Relaxed structures from a DFT study of interstitial H in amorphous In-Ga oxide (In:Ga = 3:1)

They can include metastable forms and reference structures, such as a clean host or a free molecule. Learned potentials proposed many of the starting structures, and made any amorphous part.

A periodic cell (Ga18HIn54O108, charge +1), relaxed in HSE06:
181
Lattice="13.3473 0 0 0 13.3473 0 0 0 13.3473" pbc="T T T"
In 10.139 4.406 0.004
In 8.571 12.154 0.137
O 3.641 4.812 0.29
In 7.952 7.026 0.298
O 10.344 0.177 0.351
Ga 5.534 5.152 0.499
O 7.343 0.581 0.592
In 3.832 2.657 0.686
O 4.4 0.632 0.828
O 1.951 1.656 0.878
In 10.403 9.759 0.872
In 0.317 10.951 0.874
O 5.79 3.391 1.012
In 1.87 5.814 1.131
O 6.976 11.089 1.183
O 9.418 5.984 1.268
O 0.007 6.842 1.341
In 3.084 9.071 1.264
O 11.551 3.886 1.447
In 0.126 2.541 1.542
O 6.308 6.445 1.55
In 2.633 13.1 1.621
O 8.918 8.579 1.769
In 7.481 2.301 1.903
O 9.583 11.543 1.923
O 5.076 9.25 2.012
O 3.294 11.13 2.015
O 3.08 7.128 2.243
O 1.268 9.439 2.245
O 11.998 10.043 2.153
Ga 10.477 13.299 2.238
O 11.942 1.327 2.444
O 1.016 4.394 2.459
O 0.815 12.265 2.487
O 9.184 1.185 2.789
In 12.425 5.336 2.804
Ga 9.556 7.097 2.763
In 8.061 10.331 2.887
O 3.781 3.137 3.042
O 8.46 3.804 3.032
In 12.972 8.279 2.951
In 5.111 11.207 3.039
In 5.597 7.52 3.147
In 10.416 2.79 3.238
H 4.414 3.869 3.169
O 11.295 7.058 3.223
O 1.148 1.849 3.444
O 3.881 13.293 3.495
O 6.356 1.629 3.625
O 11.428 12.476 3.707
Ga 4.563 1.603 3.821
In 1.858 10.845 3.771
O 6.865 11.806 3.841
In 13.206 0.314 3.888
Ga 11.429 10.68 3.916
Ga 7.567 5.085 4.002
O 6.866 8.973 3.981
O 5.743 5.472 4.073
O 8.368 6.75 4.09
O 11.864 3.876 4.193
In 2.436 7.083 4.213
In 1.841 3.526 4.318
O 0.409 6.628 4.281
O 9.713 10.019 4.279
O 12.84 9.673 4.616
O 3.836 10.896 4.763
O 4.308 7.717 4.913
In 7.111 0.184 4.963
O 2.833 5.211 5.12
O 2.035 9.063 5.067
O 1.481 12.491 5.128
O 3.886 1.713 5.579
O 10.101 2.194 5.584
O 7.941 4.58 5.72
In 7.525 8.207 5.747
In 3.572 12.851 5.677
O 12.495 0.853 5.826
Ga 3.955 9.367 5.8
Ga 9.34 10.968 5.806
O 8.802 12.713 5.825
In 4.758 5.699 5.952
O 0.688 3.642 6.133
Ga 0.52 9.226 6.141
Ga 8.578 2.974 6.184
In 11.976 3.09 6.172
In 0.242 5.794 6.265
O 11.034 11.313 6.349
O 5.58 12.806 6.308
O 7.184 1.782 6.458
O 5.721 9.531 6.542
In 10.642 0.174 6.567
O 11.6 5.361 6.589
O 6.313 6.883 6.849
O 8.284 9.957 6.9
In 0.484 12.745 6.928
O 0.397 7.707 7.146
In 5.015 2.253 7.207
O 8.951 7.161 7.211
O 0.369 10.607 7.313
O 5.468 4.282 7.443
In 6.473 11.284 7.474
In 7.683 5.439 7.624
Ga 10.684 6.56 7.563
O 3.325 9.337 7.574
O 3.846 6.483 7.815
O 2.689 12.412 7.76
O 8.716 3.543 7.976
O 0.993 1.134 8.052
O 11.224 8.291 8.139
O 0.94 5.26 8.195
In 5.151 8.292 8.203
In 11.818 10.684 8.202
O 12.137 12.771 8.201
O 11.886 2.706 8.301
In 1.299 3.229 8.332
O 9.691 0.759 8.381
In 7.788 1.486 8.559
O 3.233 2.285 8.626
In 8.996 8.873 8.645
Ga 3.225 10.822 8.667
Ga 2.3 6.297 8.796
O 5.802 1.429 8.909
O 5.022 11.105 9.004
O 7.428 12.517 8.959
Ga 2.465 0.46 9.061
O 10.331 5.593 9.158
In 13.071 8.006 9.204
O 6.983 8.812 9.174
In 4.964 5.261 9.332
In 10.34 3.488 9.44
O 10.045 10.68 9.378
In 12.661 1.002 9.469
O 7.07 5.832 9.613
O 1.649 7.646 9.8
In 9.5 12.622 9.848
O 2.969 4.958 9.938
O 12.68 9.951 10.093
O 4.666 7.514 10.192
O 0.51 2.672 10.327
O 2.47 10.349 10.259
In 5.713 12.614 10.28
O 3.703 0.177 10.402
O 8.513 2.708 10.404
O 1.009 13.189 10.404
In 4.551 2.14 10.497
O 9.571 8.145 10.518
Ga 10.46 6.547 10.742
O 11.19 0.307 10.788
O 5.546 3.897 10.769
In 6.687 7.603 10.822
O 12.287 6.926 10.877
In 7.541 4.432 11.24
In 2.9 8.459 11.232
In 10.853 9.703 11.211
In 0.869 11.195 11.285
O 11.175 3.712 11.496
O 8.427 12.975 11.536
O 6.041 1.064 11.623
Ga 12.879 3.185 11.813
In 2.367 4.617 11.822
O 9.264 5.708 11.89
O 3.075 2.556 11.97
In 8.136 1.536 12.124
In 1.689 0.898 12.155
O 5.655 11.769 12.232
O 6.541 5.844 12.417
Ga 11.723 0.049 12.527
O 1.893 6.702 12.485
O 7.19 8.573 12.524
O 9.606 10.622 12.538
O 12.492 11.689 12.608
In 13.287 7.628 12.665
O 1.072 9.481 12.701
O 12.961 1.502 12.767
O 4.044 8.998 12.813
O 0.658 4.138 12.922
O 11.485 8.601 12.893
O 1.758 12.338 13.086
Ga 5.735 0.014 13.155
O 8.407 3.237 13.246
In 5.833 9.933 13.295

A periodic cell (Ga18HIn54O108, charge +1), relaxed in r2SCAN:
181
Lattice="13.3473 0 0 0 13.3473 0 0 0 13.3473" pbc="T T T"
In 10.103 4.547 0.015
In 8.263 11.974 0.001
In 5.857 9.772 0.107
O 10.346 0.288 0.177
O 7.426 0.592 0.418
O 3.568 4.79 0.352
Ga 5.446 5.053 0.442
H 6.534 7.043 0.711
O 4.405 0.567 0.791
O 1.882 1.537 0.817
In 3.746 2.629 0.796
O 5.798 3.304 0.863
In 10.646 10.213 0.904
In 0.377 10.897 0.938
O 9.568 6.326 0.978
In 1.81 5.769 1.165
O 6.16 6.459 1.41
O 13.291 6.846 1.372
In 3.128 8.975 1.389
O 6.854 11.039 1.399
In 0.093 2.52 1.546
O 11.482 3.93 1.459
In 2.649 13.041 1.6
O 9.154 8.848 1.734
In 7.459 2.313 1.78
O 9.482 11.739 1.795
O 3.329 11.064 2.036
Ga 10.398 0.035 2.142
O 5.113 9.13 2.122
O 3.051 7.047 2.259
O 1.281 9.378 2.305
O 12.078 10.112 2.329
O 11.838 1.319 2.406
O 0.958 4.362 2.486
O 0.842 12.241 2.528
Ga 9.558 7.226 2.599
O 9.097 1.21 2.786
In 12.401 5.353 2.845
O 3.617 3.001 2.902
O 8.479 3.882 2.872
In 12.927 8.275 3.04
In 8.161 10.38 2.951
In 5.187 11.218 3.06
In 10.369 2.832 3.182
O 11.231 7.06 3.304
In 5.836 7.493 3.252
O 1.006 1.835 3.44
O 6.349 1.683 3.542
O 3.95 13.25 3.45
Ga 4.534 1.659 3.688
O 11.34 12.496 3.694
O 8.224 6.832 3.776
In 1.882 10.814 3.813
In 13.13 0.279 3.864
Ga 7.652 5.09 3.974
O 6.942 11.809 3.973
O 5.844 5.517 4.103
O 6.915 9.092 4.088
O 11.815 3.877 4.185
In 2.479 7.096 4.225
Ga 11.488 10.741 4.158
In 2.003 3.425 4.269
O 0.425 6.661 4.291
O 9.741 10.049 4.346
O 12.927 9.698 4.721
O 3.89 10.888 4.795
In 7.185 0.295 4.868
O 4.371 7.723 4.955
O 2.754 5.246 5.229
O 2.104 9.057 5.155
O 1.443 12.468 5.157
O 3.775 1.774 5.455
O 10.1 2.228 5.594
In 3.547 12.889 5.58
O 8.204 4.701 5.686
O 12.473 0.819 5.861
In 4.774 5.706 5.935
In 7.526 8.33 5.864
Ga 4.002 9.368 5.858
Ga 9.335 10.993 5.873
O 8.789 12.733 5.898
In 11.992 3.147 6.128
O 0.729 3.567 6.146
Ga 8.591 3.026 6.228
Ga 0.603 9.234 6.232
O 5.559 12.985 6.224
In 0.437 5.761 6.262
O 11.112 11.284 6.273
O 7.21 1.829 6.429
In 10.575 0.274 6.565
O 11.728 5.417 6.554
O 5.769 9.575 6.636
O 6.352 6.913 6.881
In 0.351 12.702 6.92
In 5.047 2.143 7.048
O 8.33 10.013 7.041
O 9.008 7.244 7.208
O 0.402 7.702 7.185
O 5.521 4.191 7.258
O 0.383 10.627 7.411
In 6.447 11.45 7.355
Ga 10.757 6.61 7.477
In 7.757 5.513 7.636
O 3.389 9.376 7.653
O 2.823 12.408 7.702
O 3.946 6.438 7.874
O 8.636 3.578 8.03
O 0.88 0.964 8.178
O 11.227 8.319 8.221
In 11.78 10.588 8.193
O 12.005 2.772 8.299
In 1.14 3.188 8.326
O 1.009 5.265 8.256
In 5.198 8.29 8.32
O 11.893 12.742 8.297
O 9.663 1.018 8.359
O 3.187 2.318 8.447
In 7.652 1.605 8.682
Ga 3.353 10.88 8.738
Ga 2.583 0.56 8.764
O 5.639 1.168 8.775
In 8.97 8.852 8.808
O 7.617 12.523 8.773
Ga 2.412 6.263 8.882
O 10.345 5.584 9.036
O 5.155 11.204 9.062
In 5.045 4.981 9.194
In 13.11 7.946 9.239
In 10.324 3.431 9.399
O 7.014 8.67 9.417
In 12.536 0.992 9.534
O 10.061 10.671 9.468
O 7.029 5.736 9.607
In 9.596 12.707 9.66
O 1.686 7.632 9.818
O 3.107 4.934 9.997
O 12.716 9.931 10.126
O 5.794 3.459 10.337
O 4.566 7.659 10.271
O 2.526 10.4 10.296
O 0.511 2.573 10.401
In 6.277 12.375 10.393
O 2.958 0.29 10.505
In 4.43 1.943 10.469
O 8.611 2.573 10.468
Ga 10.514 6.421 10.654
O 9.689 8.128 10.721
O 10.898 0.622 10.899
O 12.309 6.851 10.901
In 6.497 7.331 10.995
O 0.062 13.047 11.036
In 7.497 4.21 11.331
In 2.867 8.46 11.31
In 10.947 9.847 11.291
In 0.888 11.135 11.306
O 5.808 0.759 11.435
O 11.173 3.816 11.446
O 8.383 12.862 11.371
Ga 12.853 3.234 11.843
O 9.204 5.709 11.765
In 2.41 4.631 11.862
O 3.127 2.609 12.011
In 1.613 0.927 12.08
In 9.029 1.375 12.218
O 6.154 5.559 12.184
Ga 11.884 0.003 12.428
O 6.066 11.629 12.379
O 1.88 6.732 12.517
O 9.31 10.279 12.586
In 13.216 7.567 12.714
O 0.934 9.445 12.677
O 7.081 8.225 12.773
O 12.877 1.612 12.869
O 0.642 4.206 12.922
O 4.002 9.066 12.893
O 12.067 11.463 12.912
In 9.131 7.89 12.98
O 11.316 8.55 12.983
Ga 5.761 0.06 13.104
O 1.634 12.238 13.098
O 8.517 3.183 13.195

A periodic cell (Ga18HIn54O108, charge +1), relaxed in HSE06:
181
Lattice="13.3473 0 0 0 13.3473 0 0 0 13.3473" pbc="T T T"
In 8.254 11.961 0.012
In 5.848 9.754 0.119
O 10.373 0.313 0.16
O 7.421 0.582 0.423
O 3.562 4.777 0.356
Ga 5.444 5.035 0.435
H 6.5 7.032 0.704
O 4.408 0.566 0.8
O 1.892 1.521 0.835
In 3.745 2.621 0.815
O 5.789 3.295 0.89
O 9.606 6.361 0.877
In 10.673 10.239 0.891
In 0.397 10.899 0.95
In 1.806 5.786 1.151
O 11.454 3.95 1.431
O 6.087 6.475 1.394
O 13.295 6.855 1.364
In 3.155 8.968 1.439
O 6.885 10.988 1.391
In 0.108 2.509 1.532
In 2.673 13.024 1.606
O 9.186 8.863 1.717
In 7.451 2.288 1.793
O 9.496 11.748 1.771
Ga 10.421 0.043 2.113
O 3.358 11.055 2.052
O 5.138 9.118 2.166
O 3.007 7.051 2.272
O 1.296 9.393 2.32
O 12.096 10.096 2.314
O 11.864 1.33 2.383
O 0.944 4.368 2.449
Ga 9.575 7.209 2.525
O 0.876 12.241 2.536
O 9.134 1.229 2.735
In 12.393 5.348 2.814
O 3.611 2.968 2.926
O 8.457 3.846 2.877
In 8.179 10.371 2.948
In 12.938 8.268 3.037
In 10.376 2.848 3.12
In 5.194 11.198 3.082
O 11.236 7.05 3.256
In 5.913 7.483 3.27
O 6.351 1.633 3.549
O 0.981 1.871 3.452
O 3.947 13.229 3.467
O 8.195 6.779 3.612
O 11.384 12.488 3.638
Ga 4.535 1.632 3.708
In 13.141 0.29 3.848
In 1.904 10.821 3.822
O 6.948 11.803 3.938
Ga 7.651 5.072 3.967
O 5.853 5.53 4.13
O 6.988 9.061 4.129
Ga 11.495 10.743 4.131
In 1.981 3.466 4.234
O 11.773 3.899 4.163
In 2.484 7.097 4.238
O 0.434 6.659 4.298
O 9.749 10.089 4.338
O 12.893 9.668 4.72
O 3.895 10.869 4.809
In 7.154 0.26 4.904
O 4.367 7.728 4.968
O 2.771 5.24 5.206
O 2.09 9.059 5.166
O 1.465 12.457 5.171
O 3.825 1.712 5.486
O 10.098 2.241 5.626
In 3.567 12.864 5.604
O 8.196 4.708 5.689
O 12.461 0.8 5.832
In 4.769 5.723 5.939
Ga 3.986 9.357 5.881
Ga 9.34 11.011 5.871
O 8.809 12.751 5.866
In 7.473 8.386 5.957
In 11.964 3.179 6.108
O 0.693 3.594 6.126
Ga 8.58 3.031 6.233
Ga 0.577 9.237 6.225
O 5.583 12.907 6.238
In 0.407 5.781 6.271
O 11.105 11.296 6.282
O 7.2 1.833 6.432
O 11.712 5.445 6.549
In 10.574 0.293 6.571
O 5.755 9.572 6.682
O 6.341 6.912 6.897
In 0.33 12.71 6.895
In 5.042 2.174 7.065
O 8.334 10.048 7.06
O 8.993 7.26 7.228
O 0.375 7.715 7.198
O 5.492 4.204 7.255
O 0.359 10.639 7.39
In 6.437 11.43 7.417
Ga 10.748 6.633 7.484
In 7.751 5.524 7.635
O 3.395 9.382 7.676
O 2.854 12.411 7.725
O 3.947 6.443 7.902
O 8.626 3.587 8.035
O 0.876 0.962 8.15
O 1.048 5.253 8.227
O 11.215 8.333 8.24
In 11.774 10.615 8.192
O 11.96 2.758 8.274
In 1.125 3.182 8.29
O 11.909 12.755 8.282
O 9.633 0.968 8.356
O 3.17 2.328 8.444
In 5.177 8.277 8.354
In 7.659 1.596 8.673
Ga 2.57 0.572 8.758
O 5.65 1.215 8.774
In 8.973 8.863 8.825
Ga 3.352 10.883 8.764
O 7.597 12.504 8.819
Ga 2.408 6.268 8.904
O 10.363 5.593 9.029
O 5.152 11.192 9.109
In 5.03 4.954 9.19
In 13.111 7.976 9.249
In 10.319 3.451 9.399
O 7.023 8.633 9.409
In 12.541 0.989 9.522
O 10.065 10.68 9.476
O 6.992 5.72 9.592
In 9.578 12.702 9.685
O 1.678 7.638 9.832
O 3.12 4.97 10.032
O 12.711 9.951 10.119
O 0.486 2.584 10.345
O 4.57 7.705 10.311
O 2.514 10.399 10.314
O 5.752 3.469 10.386
In 6.278 12.347 10.433
O 2.945 0.313 10.498
In 4.425 1.93 10.481
O 8.611 2.556 10.458
Ga 10.509 6.428 10.647
O 9.681 8.13 10.738
O 10.914 0.597 10.882
O 12.297 6.886 10.902
In 6.493 7.307 10.996
O 0.084 13.049 11.035
In 7.496 4.195 11.313
In 2.861 8.466 11.336
In 10.958 9.839 11.28
In 0.886 11.139 11.32
O 5.776 0.724 11.435
O 11.184 3.793 11.43
O 8.385 12.863 11.4
O 9.197 5.647 11.694
Ga 12.868 3.226 11.812
In 2.42 4.614 11.873
O 3.121 2.593 12.027
In 1.629 0.906 12.1
In 9.035 1.372 12.222
O 6.189 5.55 12.2
Ga 11.902 0.009 12.417
O 6.067 11.619 12.407
O 1.871 6.735 12.523
O 9.335 10.294 12.577
In 13.216 7.582 12.715
O 7.078 8.238 12.749
O 0.92 9.456 12.674
O 12.913 1.612 12.847
O 0.646 4.202 12.888
O 3.983 9.074 12.932
O 12.098 11.488 12.936
In 9.126 7.965 12.968
O 11.333 8.586 12.969
Ga 5.76 0.056 13.113
O 1.652 12.234 13.109
O 8.518 3.172 13.176
In 10.092 4.545 13.312

A periodic cell (Ga18HIn54O108, charge +1), relaxed in r2SCAN:
181
Lattice="13.3473 0 0 0 13.3473 0 0 0 13.3473" pbc="T T T"
In 10.162 4.41 0.008
In 8.488 12.13 0.123
O 10.241 0.205 0.33
O 3.652 4.844 0.283
In 7.998 7.02 0.314
Ga 5.54 5.149 0.52
O 7.318 0.586 0.598
O 4.343 0.631 0.807
O 1.876 1.631 0.809
In 3.774 2.692 0.803
O 5.806 3.374 0.945
In 10.393 9.775 0.902
In 0.267 10.923 0.874
In 1.884 5.769 1.139
In 3.049 9.083 1.205
O 9.483 5.986 1.305
O 6.892 11.127 1.26
O 11.555 3.834 1.443
O 0.018 6.813 1.358
In 0.039 2.463 1.504
O 6.365 6.412 1.583
In 2.563 13.131 1.63
O 8.921 8.573 1.802
In 7.436 2.33 1.905
O 9.527 11.543 1.921
O 5.039 9.271 2.007
O 3.252 11.147 1.975
O 3.126 7.123 2.222
O 11.97 10.036 2.218
Ga 10.37 13.278 2.249
O 1.267 9.398 2.279
O 11.811 1.263 2.442
O 0.995 4.326 2.437
O 0.751 12.218 2.484
In 12.441 5.288 2.786
Ga 9.605 7.108 2.793
O 9.073 1.139 2.873
O 3.608 3.027 2.94
In 8.031 10.322 2.924
O 8.47 3.817 3.048
In 12.968 8.262 2.968
In 5.105 11.303 2.98
In 5.572 7.544 3.119
O 1.03 1.696 3.337
In 10.372 2.749 3.283
O 11.337 7.015 3.296
O 3.904 13.285 3.476
O 6.317 1.673 3.617
Ga 4.509 1.678 3.748
In 1.877 10.846 3.759
O 11.311 12.439 3.768
In 13.1 0.221 3.882
O 6.859 11.789 3.927
H 3.793 4.839 4.006
Ga 7.617 5.129 4.013
O 6.851 8.953 3.994
Ga 11.407 10.643 4.019
O 5.823 5.589 4.124
In 1.863 3.321 4.202
O 11.88 3.835 4.188
O 8.462 6.771 4.157
In 2.462 7.165 4.181
O 0.496 6.583 4.293
O 9.671 9.973 4.322
O 3.166 5.08 4.726
O 12.821 9.615 4.669
O 3.857 10.917 4.748
In 7.141 0.247 4.912
O 4.308 7.723 4.958
O 2.051 9.094 5.087
O 1.46 12.482 5.117
O 3.805 1.77 5.535
O 10.106 2.196 5.577
In 3.563 12.891 5.637
O 7.949 4.622 5.748
In 7.589 8.21 5.744
O 12.497 0.86 5.835
Ga 3.979 9.405 5.809
Ga 9.316 10.973 5.83
O 8.765 12.713 5.899
O 0.791 3.692 6.027
In 4.897 5.753 6.008
Ga 8.595 3.007 6.183
In 12.04 3.057 6.154
In 0.171 5.795 6.246
Ga 0.545 9.222 6.172
O 11.049 11.283 6.312
O 5.559 12.94 6.316
O 7.201 1.813 6.45
O 5.737 9.579 6.541
In 10.635 0.175 6.57
O 11.545 5.35 6.573
O 6.369 6.944 6.945
O 8.282 9.968 6.945
In 0.5 12.734 6.942
In 5.019 2.209 7.165
O 8.977 7.2 7.241
O 0.439 7.686 7.154
O 0.394 10.598 7.349
In 6.475 11.369 7.418
O 5.498 4.268 7.457
Ga 10.699 6.581 7.581
O 3.332 9.349 7.588
In 7.749 5.458 7.686
O 3.808 6.474 7.739
O 2.687 12.418 7.756
O 0.993 1.145 8.043
O 8.752 3.55 7.982
O 11.261 8.313 8.139
O 0.877 5.248 8.179
In 5.178 8.353 8.229
In 11.819 10.656 8.196
O 12.115 12.762 8.193
O 11.973 2.749 8.295
O 9.736 0.84 8.394
In 1.322 3.235 8.367
In 7.79 1.512 8.567
O 3.247 2.271 8.62
Ga 2.272 6.285 8.734
In 8.976 8.899 8.699
Ga 3.236 10.841 8.679
O 5.793 1.424 8.914
O 7.464 12.557 8.917
O 5.04 11.147 8.988
Ga 2.475 0.464 9.057
O 10.324 5.609 9.169
In 13.077 8 9.227
In 4.959 5.27 9.322
O 6.975 8.844 9.266
In 10.366 3.477 9.431
O 10.061 10.694 9.394
In 12.662 0.994 9.473
O 7.095 5.824 9.65
O 1.661 7.626 9.775
In 9.509 12.647 9.824
O 2.931 4.917 9.863
O 12.709 9.956 10.116
O 4.658 7.455 10.164
O 2.494 10.339 10.271
In 5.755 12.644 10.281
O 3.671 0.185 10.446
O 0.548 2.631 10.368
O 8.524 2.699 10.415
O 0.988 13.166 10.376
In 4.55 2.156 10.514
O 9.617 8.171 10.551
O 11.167 0.33 10.797
O 5.521 3.93 10.793
Ga 10.466 6.553 10.766
O 12.301 6.901 10.898
In 6.67 7.577 10.88
In 2.907 8.423 11.217
In 7.531 4.408 11.282
In 10.884 9.761 11.255
In 0.879 11.193 11.296
O 11.182 3.731 11.477
O 8.384 12.945 11.503
O 6.06 1.083 11.612
Ga 12.886 3.196 11.818
In 2.395 4.625 11.801
O 9.263 5.738 11.927
O 3.089 2.588 11.993
In 1.712 0.906 12.11
In 8.198 1.513 12.153
O 5.687 11.785 12.241
O 6.541 5.866 12.43
Ga 11.67 0.05 12.547
O 1.922 6.719 12.475
O 7.214 8.589 12.564
O 9.536 10.584 12.562
O 12.397 11.656 12.607
In 13.301 7.602 12.682
O 12.899 1.508 12.778
O 4.079 8.959 12.781
O 1.102 9.47 12.75
O 0.652 4.192 12.898
O 11.523 8.631 12.933
Ga 5.697 0.059 13.146
O 1.688 12.324 13.066
O 8.414 3.255 13.246
In 5.827 9.939 13.307

A periodic cell (Ga18HIn54O108, charge +1), relaxed in HSE06:
181
Lattice="13.3473 0 0 0 13.3473 0 0 0 13.3473" pbc="T T T"
In 8.524 12.137 0.125
O 10.281 0.182 0.334
O 3.641 4.829 0.295
In 7.962 7.009 0.323
Ga 5.536 5.135 0.526
O 7.318 0.585 0.596
O 4.347 0.635 0.816
O 1.876 1.632 0.84
In 3.767 2.687 0.834
In 10.39 9.758 0.876
In 0.285 10.934 0.881
O 5.792 3.369 0.982
In 1.874 5.792 1.123
In 3.063 9.089 1.236
O 6.956 11.085 1.205
O 9.444 5.973 1.29
O 0.019 6.824 1.341
O 11.553 3.844 1.411
In 0.025 2.457 1.506
O 6.32 6.433 1.572
In 2.583 13.121 1.634
O 8.932 8.566 1.791
In 7.421 2.305 1.929
O 9.553 11.53 1.916
O 5.05 9.277 2.027
O 3.261 11.143 2.001
O 3.095 7.134 2.22
O 11.98 10.014 2.174
Ga 10.391 13.281 2.239
O 1.274 9.41 2.29
O 11.817 1.276 2.448
O 0.98 4.345 2.41
O 0.772 12.224 2.49
O 9.096 1.155 2.827
In 12.425 5.282 2.759
Ga 9.602 7.095 2.775
In 8.039 10.327 2.903
O 3.598 3.009 2.978
In 12.978 8.255 2.954
In 5.085 11.28 3.02
O 8.444 3.802 3.057
In 5.596 7.556 3.138
O 11.342 7.009 3.244
In 10.358 2.75 3.28
O 0.989 1.736 3.351
O 3.887 13.277 3.498
O 6.311 1.631 3.634
O 11.349 12.427 3.732
Ga 4.503 1.66 3.782
In 1.876 10.855 3.772
In 13.107 0.23 3.883
Ga 11.4 10.631 3.938
O 6.852 11.801 3.861
H 3.795 4.846 4.024
Ga 7.621 5.124 4.031
O 6.887 8.948 3.998
O 5.835 5.617 4.142
In 1.829 3.366 4.168
O 11.833 3.859 4.174
O 8.478 6.757 4.151
In 2.458 7.18 4.175
O 0.505 6.588 4.295
O 9.677 10 4.309
O 12.782 9.599 4.648
O 3.166 5.096 4.733
O 3.843 10.905 4.767
In 7.099 0.208 4.949
O 4.294 7.733 4.955
O 2.026 9.099 5.09
O 1.467 12.485 5.129
O 3.861 1.713 5.584
O 10.096 2.203 5.584
In 3.573 12.872 5.664
O 12.48 0.854 5.826
O 7.938 4.605 5.76
In 7.596 8.208 5.75
Ga 3.967 9.399 5.83
Ga 9.324 10.984 5.822
O 8.777 12.723 5.846
O 0.76 3.698 5.986
In 4.897 5.777 6.013
In 12.026 3.062 6.135
Ga 8.58 2.991 6.199
In 0.18 5.799 6.244
Ga 0.502 9.219 6.153
O 5.574 12.839 6.317
O 11.02 11.322 6.366
O 7.188 1.799 6.467
In 10.627 0.18 6.578
O 11.569 5.359 6.59
O 5.73 9.558 6.556
O 6.386 6.942 6.937
O 8.286 9.966 6.928
In 0.496 12.74 6.936
In 5.017 2.251 7.196
O 8.988 7.196 7.238
O 0.41 7.69 7.151
O 0.361 10.6 7.321
O 5.471 4.29 7.453
In 6.472 11.322 7.467
Ga 10.713 6.588 7.586
O 3.337 9.346 7.602
In 7.761 5.466 7.681
O 3.841 6.492 7.767
O 2.684 12.409 7.772
O 1.002 1.145 8.039
O 8.74 3.552 7.989
O 0.972 5.227 8.125
O 11.259 8.315 8.15
In 5.183 8.343 8.237
In 11.818 10.692 8.213
O 12.147 12.779 8.201
O 11.921 2.724 8.271
O 9.698 0.786 8.388
In 1.33 3.221 8.354
In 7.783 1.502 8.575
O 3.24 2.281 8.642
In 8.992 8.901 8.68
Ga 3.229 10.832 8.693
Ga 2.301 6.295 8.757
O 5.797 1.453 8.914
O 5.031 11.111 9.016
O 7.433 12.537 8.954
Ga 2.474 0.463 9.066
O 10.335 5.606 9.165
In 13.087 8.035 9.222
O 6.994 8.829 9.244
In 4.975 5.267 9.332
In 10.36 3.487 9.429
O 10.055 10.697 9.396
In 12.668 1.006 9.468
O 7.091 5.824 9.644
O 1.663 7.635 9.776
In 9.499 12.638 9.846
O 2.967 4.961 9.908
O 12.699 9.972 10.113
O 4.676 7.484 10.181
O 0.512 2.663 10.324
O 2.471 10.334 10.28
In 5.728 12.62 10.294
O 3.707 0.176 10.413
O 8.522 2.697 10.41
O 1.015 13.198 10.401
In 4.553 2.145 10.527
O 9.609 8.162 10.528
O 11.187 0.316 10.783
O 5.541 3.911 10.776
Ga 10.474 6.554 10.756
O 12.304 6.932 10.883
In 6.691 7.579 10.861
In 2.913 8.426 11.226
In 10.875 9.73 11.232
In 7.54 4.41 11.275
In 0.885 11.21 11.313
O 11.181 3.731 11.468
O 8.409 12.966 11.527
O 6.052 1.066 11.617
Ga 12.888 3.213 11.799
In 2.411 4.618 11.815
O 9.272 5.73 11.907
O 3.085 2.569 11.999
In 8.151 1.525 12.144
In 1.702 0.91 12.15
O 5.667 11.782 12.25
O 6.545 5.841 12.438
Ga 11.687 0.055 12.533
O 1.921 6.734 12.477
O 9.581 10.607 12.544
O 7.19 8.564 12.558
O 12.457 11.691 12.617
In 13.301 7.623 12.673
O 12.915 1.525 12.765
O 4.052 9.002 12.8
O 1.073 9.49 12.754
O 0.662 4.204 12.863
O 11.508 8.617 12.909
O 1.725 12.335 13.08
Ga 5.699 0.048 13.156
O 8.4 3.258 13.219
In 10.143 4.403 13.339
In 5.828 9.937 13.299
